Relaxed structures: Fm-3m RbBr(100) on Fm-3m BaTe(100)

5 cells of RbBr(100) on 5 of BaTe(100), with [03-1] along [01-3]; the film is strained by +2.4% and +2.4% in the plane and −0.2% along its normal. The learned potential PET-MAD placed the film on the substrate, for up to three pairs of terminations. DFT then relaxed up to 6 Å on each side of the interface, with the rest of the substrate held and the rest of the film rigid, and the same atoms of each slab alone.

The interface (30 Ba, 30 Br, 30 Rb and 30 Te atoms), relaxed in r2SCAN+rVV10:
120
Lattice="4.9642 9.9285 0 -9.9285 4.9642 0 0 0 51.84" pbc="T T F"
Te -9.924 4.969 6.808
Te -4.959 4.969 6.808
Te 0.005 4.969 6.808
Te -4.959 9.933 6.808
Te 0.005 9.933 6.808
Ba -2.476 2.485 6.887
Ba -7.44 7.449 6.887
Ba -2.476 7.449 6.887
Ba 2.488 7.449 6.887
Ba -2.476 12.414 6.887
Te -2.478 2.489 10.309
Ba -9.922 4.97 10.288
Ba -4.958 4.97 10.288
Ba 0.006 4.97 10.288
Te -7.443 7.453 10.309
Te -2.478 7.453 10.309
Te 2.486 7.453 10.309
Ba -4.958 9.934 10.288
Ba 0.007 9.934 10.288
Te -2.478 12.417 10.309
Te 0 0 13.81
Ba -2.482 2.482 13.81
Te -4.964 4.964 13.81
Te 0 4.964 13.81
Ba -7.446 7.446 13.81
Ba -2.482 7.446 13.81
Ba 2.482 7.446 13.81
Te -4.964 9.928 13.81
Te 0 9.928 13.81
Ba -2.482 12.411 13.81
Ba 0 0 17.32
Te -2.482 2.482 17.32
Ba -4.964 4.964 17.32
Ba 0 4.964 17.32
Te -7.446 7.446 17.32
Te -2.482 7.446 17.32
Te 2.482 7.446 17.32
Ba -4.964 9.928 17.32
Ba 0 9.928 17.32
Te -2.482 12.411 17.32
Te -0.006 0.013 20.848
Ba -2.511 2.46 20.825
Te -4.952 4.964 20.85
Te -0.005 4.961 20.753
Ba -7.432 7.419 20.828
Ba -2.503 7.471 20.825
Ba 2.504 7.461 20.83
Te -4.984 9.923 20.845
Te 0 9.91 20.85
Ba -2.486 12.407 20.865
Ba -0.018 4.958 24.053
Ba -0.015 0.053 24.341
Te -2.517 2.496 24.333
Ba -4.915 4.969 24.339
Te -7.475 7.421 24.343
Te 2.499 7.411 24.344
Te -2.465 7.471 24.331
Ba -5.024 9.912 24.34
Ba 0.007 9.869 24.348
Te -2.496 12.407 24.334
Br -0.387 1.326 27.801
Br -3.572 5.427 27.815
Br 0.514 8.624 27.814
Br -6.216 9.481 27.813
Rb -3.862 2.077 27.942
Rb 0.142 4.995 27.94
Rb -6.963 5.98 27.94
Rb -2.837 8.919 27.933
Rb -5.894 12.834 27.925
Br -2.388 12.419 28.249
Rb -0.422 1.456 31.288
Br 0.074 4.973 31.262
Rb -3.452 5.456 31.285
Rb 0.549 8.493 31.293
Rb -6.337 9.45 31.299
Br -5.94 12.904 31.345
Br -3.855 2.004 31.359
Br -6.898 6.018 31.354
Br -2.903 8.895 31.354
Rb -2.416 12.421 31.444
Br -0.433 1.497 34.744
Rb -3.908 1.993 34.744
Rb 0.064 4.972 34.744
Br -3.411 5.468 34.744
Rb -6.886 5.965 34.744
Br 0.56 8.447 34.744
Rb -2.915 8.943 34.744
Br -6.39 9.44 34.744
Br -2.419 12.418 34.744
Rb -5.893 12.915 34.744
Rb -0.433 1.497 38.163
Br -3.908 1.993 38.163
Br 0.064 4.972 38.163
Rb -3.411 5.468 38.163
Br -6.886 5.965 38.163
Rb 0.56 8.447 38.163
Br -2.915 8.943 38.163
Rb -6.39 9.44 38.163
Rb -2.419 12.418 38.163
Br -5.893 12.915 38.163
Br -0.439 1.494 41.588
Rb -3.896 2.001 41.595
Rb 0.076 4.979 41.595
Br -3.417 5.466 41.588
Rb -6.874 5.972 41.595
Br 0.554 8.444 41.588
Rb -2.903 8.951 41.595
Br -6.396 9.437 41.588
Br -2.424 12.416 41.588
Rb -5.881 12.922 41.595
Rb -0.432 1.495 44.997
Br -3.907 1.99 45
Br 0.064 4.968 45
Rb -3.41 5.467 44.997
Br -6.886 5.961 45
Rb 0.561 8.445 44.997
Br -2.915 8.94 45
Rb -6.389 9.438 44.997
Rb -2.417 12.417 44.997
Br -5.893 12.911 45

The strained slab of Fm-3m RbBr(100) alone (30 Br and 30 Rb atoms), relaxed in r2SCAN+rVV10:
60
Lattice="4.9642 9.9285 0 -9.9285 4.9642 0 0 0 30.24" pbc="T T F"
Br -0.441 1.499 6.571
Rb -3.908 1.998 6.58
Rb 0.052 4.981 6.581
Br -3.424 5.475 6.578
Rb -6.9 5.972 6.584
Br 0.557 8.449 6.57
Rb -2.924 8.951 6.585
Br -6.4 9.442 6.578
Br -2.426 12.424 6.572
Rb -5.896 12.905 6.579
Rb -0.418 1.5 9.974
Br -3.904 1.996 9.981
Br 0.065 4.975 9.977
Rb -3.404 5.468 9.978
Br -6.88 5.964 9.985
Rb 0.573 8.451 9.975
Br -2.916 8.939 9.986
Rb -6.385 9.438 9.985
Rb -2.411 12.409 9.972
Br -5.889 12.918 9.98
Br -0.436 1.496 13.414
Rb -3.911 1.992 13.414
Rb 0.061 4.971 13.414
Br -3.414 5.467 13.414
Rb -6.889 5.964 13.414
Br 0.557 8.446 13.414
Rb -2.918 8.942 13.414
Br -6.393 9.439 13.414
Br -2.421 12.417 13.414
Rb -5.896 12.914 13.414
Rb -0.436 1.496 16.834
Br -3.911 1.992 16.834
Br 0.061 4.971 16.834
Rb -3.414 5.467 16.834
Br -6.889 5.964 16.834
Rb 0.557 8.446 16.834
Br -2.918 8.942 16.834
Rb -6.393 9.439 16.834
Rb -2.421 12.417 16.834
Br -5.896 12.914 16.834
Br -0.442 1.493 20.258
Rb -3.899 2 20.265
Rb 0.073 4.978 20.265
Br -3.42 5.465 20.258
Rb -6.877 5.971 20.265
Br 0.551 8.443 20.258
Rb -2.906 8.95 20.265
Br -6.399 9.436 20.258
Br -2.427 12.414 20.258
Rb -5.884 12.921 20.265
Rb -0.435 1.494 23.667
Br -3.91 1.989 23.67
Br 0.061 4.967 23.67
Rb -3.413 5.465 23.667
Br -6.889 5.96 23.67
Rb 0.558 8.444 23.667
Br -2.918 8.938 23.67
Rb -6.392 9.437 23.667
Rb -2.42 12.415 23.667
Br -5.896 12.91 23.67
